Relaxed point defects in BaSrC3 (P21/m)

Each is one defect in a periodic cell, named by the atoms that it adds and removes. Nearby atoms may have rearranged, and its site needn't be the most stable one. Unless it was free, the lattice is the bulk crystal's, which may come from another functional.

N in place of one C atom (Ba12C35NSr12, charge +1), loosely relaxed in r2SCAN+rVV10:
60
Lattice="7.4301 -5.7216 5.432 7.4301 5.7216 5.432 -10.5772 0 5.4316" pbc="T T T"
Ba 0.602 -1.429 3.849
Sr -2.454 1.428 4.034
Sr 3.634 1.43 4.046
C -2.248 -1.413 4.093
C 3.736 -1.422 4.134
N 0.605 1.431 4.426
C -2.931 -1.413 5.24
C 3.016 -1.407 5.259
C -0.109 1.431 5.49
C 5.813 -4.292 5.623
C -6.186 1.431 5.625
C 5.81 1.43 5.605
C -3.62 -1.413 6.386
C 2.273 -1.398 6.371
C 8.345 -1.449 6.392
C 2.273 4.255 6.372
C 8.345 4.307 6.393
C -0.816 1.431 6.588
C 5.089 -4.293 6.748
C -6.908 1.429 6.749
C 5.073 1.428 6.719
Sr -6.809 -1.423 6.849
Sr 5.221 -1.429 6.823
Sr 5.219 4.288 6.825
Sr -0.795 -1.478 6.891
Ba 2.217 -4.293 7.026
Ba 8.224 1.429 7.033
Ba 8.196 -4.293 7.054
Ba -3.804 1.43 7.052
Ba 2.245 1.429 7.113
Ba -3.94 -1.426 9.264
Ba 2.062 -1.432 9.274
Ba 8.031 -1.431 9.281
Ba -3.941 4.293 9.262
Ba 2.062 4.296 9.273
Sr 11.032 1.43 9.446
Sr -0.941 -4.29 9.482
C -0.847 -1.415 9.538
C 5.183 -1.446 9.525
Sr -0.931 1.431 9.477
Sr 5.068 1.43 9.468
C -0.846 4.279 9.539
C 11.166 -1.437 9.567
C -4.016 -4.289 9.947
C 1.992 -4.289 9.946
C -4.018 1.433 9.928
C 1.989 1.432 9.931
C 8.001 1.43 9.893
C 10.446 -1.454 10.692
C -1.532 -1.427 10.687
C 4.5 -1.447 10.672
C -1.532 4.289 10.688
C 1.244 1.43 11.042
C 7.265 1.43 11.009
C 3.811 -1.449 11.818
C 6.552 1.43 12.141
C 0.514 1.429 12.158
Sr 0.621 -1.438 12.282
Sr 6.636 -1.38 12.324
Ba 3.651 1.43 12.484

N in place of one C atom (Ba12C35NSr12, charge -1), loosely relaxed in r2SCAN+rVV10:
60
Lattice="7.4301 -5.7216 5.432 7.4301 5.7216 5.432 -10.5772 0 5.4316" pbc="T T T"
Sr 3.725 1.42 3.837
Ba 0.633 -1.139 3.878
Sr -2.506 1.456 3.873
N 1.279 1.44 4.038
C 3.773 -1.474 4.095
C -2.308 -1.401 4.071
C 3.068 -1.469 5.229
C -2.962 -1.41 5.231
C -6.068 1.429 5.425
C 5.869 -4.291 5.516
C 5.834 1.433 5.62
C -1.092 1.455 6.083
C -3.62 -1.428 6.397
C 2.367 -1.442 6.364
C 8.354 -1.38 6.415
C 8.355 4.242 6.411
C 2.365 4.323 6.365
C -6.796 1.419 6.541
C 5.142 -4.279 6.634
Ba 2.049 1.442 6.639
C 5.111 1.446 6.744
Sr -6.799 -1.492 6.848
Sr 5.215 -1.371 6.821
Sr 5.215 4.266 6.825
Ba 8.301 -4.287 6.905
Sr -0.853 -1.506 6.892
Ba 2.223 -4.28 6.955
Ba -3.813 1.417 7.027
Ba 8.137 1.434 7.197
C -0.703 1.401 7.28
Ba -3.952 -1.46 9.247
Ba 2.042 -1.334 9.213
Ba 2.046 4.217 9.214
Ba -3.947 4.284 9.247
Ba 8.06 -1.708 9.311
Sr -0.885 -4.302 9.417
Sr 4.989 1.449 9.433
Sr 11.044 1.423 9.441
C 5.117 -1.423 9.498
C 11.206 -1.399 9.532
C -0.855 -1.463 9.558
C -0.855 4.299 9.552
C -3.973 -4.305 9.835
C 2.121 -4.283 9.764
Sr -1.05 1.412 9.836
C -3.971 1.416 9.958
C 2.144 1.44 9.989
C 8.001 1.438 9.961
C -1.538 -1.436 10.706
C 4.464 -1.44 10.658
C 10.498 -1.389 10.663
C -1.536 4.282 10.701
C 1.32 1.429 11.032
C 7.236 1.429 11.044
C 3.807 -1.457 11.825
C 0.531 1.418 12.125
C 6.53 1.422 12.182
Sr 0.631 -1.397 12.281
Sr 6.573 -1.372 12.324
Ba 3.66 1.418 12.461

N in place of one C atom (Ba12C35NSr12, charge -3), relaxed in r2SCAN+rVV10:
60
Lattice="7.4301 -5.7216 5.432 7.4301 5.7216 5.432 -10.5772 0 5.4316" pbc="T T T"
Ba 0.645 -1.429 3.813
Sr 3.64 1.416 3.943
Sr -2.254 1.408 3.987
C -2.223 -1.434 4.086
C 3.774 -1.446 4.199
C 0.603 1.44 4.493
C -2.896 -1.44 5.24
C 3.01 -1.427 5.296
C 5.818 -4.299 5.585
N -6.195 0.765 5.6
C -0.151 1.437 5.599
C 5.81 1.413 5.574
C -3.576 -1.453 6.387
C 2.239 -1.417 6.386
C 8.254 -1.446 6.375
C 8.218 4.239 6.361
C 2.215 4.351 6.41
C -6.982 1.265 6.644
C 5.087 -4.296 6.704
C -0.899 1.444 6.705
C 5.092 1.42 6.705
Sr 5.228 -1.437 6.794
Sr 5.217 4.292 6.801
Sr -6.873 -1.432 6.87
Sr -0.754 -1.412 6.87
Ba -3.967 1.478 6.901
Ba 8.203 1.402 7.011
Ba 2.233 1.487 7.041
Ba 8.217 -4.336 7.051
Ba 2.184 -4.243 7.129
Ba -3.948 -1.432 9.212
Ba 8.074 -1.421 9.247
Ba -3.977 4.255 9.2
Ba 2.132 -1.436 9.268
Sr -0.947 1.477 9.408
Ba 2.074 4.394 9.37
C 5.217 -1.426 9.531
Sr 5.088 1.424 9.466
Sr 11.038 1.416 9.505
C -0.924 4.288 9.54
Sr -0.803 -4.218 9.555
C 11.159 -1.438 9.636
C -0.883 -1.346 9.56
C -4.04 -4.297 9.892
C -4.027 1.417 9.892
C 1.961 1.436 9.919
C 8.034 1.446 9.868
C 1.828 -4.225 9.962
C -1.596 -1.379 10.687
C 4.516 -1.39 10.669
C 10.409 -1.399 10.746
C -1.618 4.271 10.679
C 1.234 1.413 11.038
C 7.294 1.444 10.986
C 3.801 -1.377 11.795
C 6.531 1.451 12.083
Sr 0.59 -1.435 12.227
C 0.51 1.408 12.165
Sr 6.642 -1.414 12.305
Ba 3.651 1.439 12.492

N in place of one C atom (Ba12C35NSr12, charge -2, atomic moments summing to 0.4 μB), relaxed in r2SCAN+rVV10:
60
Lattice="7.4301 -5.7216 5.432 7.4301 5.7216 5.432 -10.5772 0 5.4316" pbc="T T T"
Ba 0.66 -1.456 3.809
Sr 3.646 1.398 3.947
Sr -2.274 1.392 4
C -2.206 -1.45 4.086
C 3.788 -1.461 4.198
C 0.592 1.416 4.495
C -2.878 -1.448 5.24
C 3.032 -1.442 5.3
C 5.821 -4.306 5.612
N -6.188 0.758 5.615
C -0.15 1.433 5.61
C 5.811 1.408 5.594
C 8.285 -1.454 6.372
C -3.563 -1.445 6.385
C 2.266 -1.428 6.393
C 8.252 4.223 6.358
C 2.244 4.343 6.398
C 5.101 -4.31 6.737
C -6.935 1.234 6.681
C 5.117 1.409 6.738
C -0.885 1.45 6.724
Sr 5.255 -1.449 6.805
Sr 5.242 4.269 6.805
Sr -6.847 -1.46 6.868
Sr -0.739 -1.408 6.867
Ba -3.91 1.469 6.928
Ba 8.261 -4.348 7.046
Ba 8.217 1.385 7.024
Ba 2.249 1.472 7.039
Ba 2.214 -4.26 7.153
Ba -3.931 -1.428 9.213
Ba -3.955 4.269 9.224
Ba 2.123 -1.423 9.271
Ba 8.077 -1.441 9.26
Sr -0.936 1.468 9.434
Ba 2.076 4.386 9.382
Sr -0.795 -4.224 9.538
C 5.22 -1.445 9.531
Sr 5.102 1.414 9.478
Sr 11.045 1.394 9.51
C -0.895 4.285 9.535
C 11.179 -1.46 9.619
C -0.858 -1.363 9.552
C -4.035 -4.299 9.921
C -4.043 1.414 9.901
C 1.969 1.436 9.94
C 8.017 1.422 9.901
C 1.856 -4.244 10.001
C -1.567 -1.395 10.682
C 4.53 -1.406 10.674
C 10.435 -1.417 10.733
C -1.586 4.26 10.675
C 7.291 1.436 11.026
C 1.245 1.41 11.061
C 3.821 -1.376 11.804
C 6.557 1.452 12.143
Sr 0.616 -1.429 12.24
C 0.528 1.398 12.194
Sr 6.68 -1.399 12.304
Ba 3.673 1.446 12.501
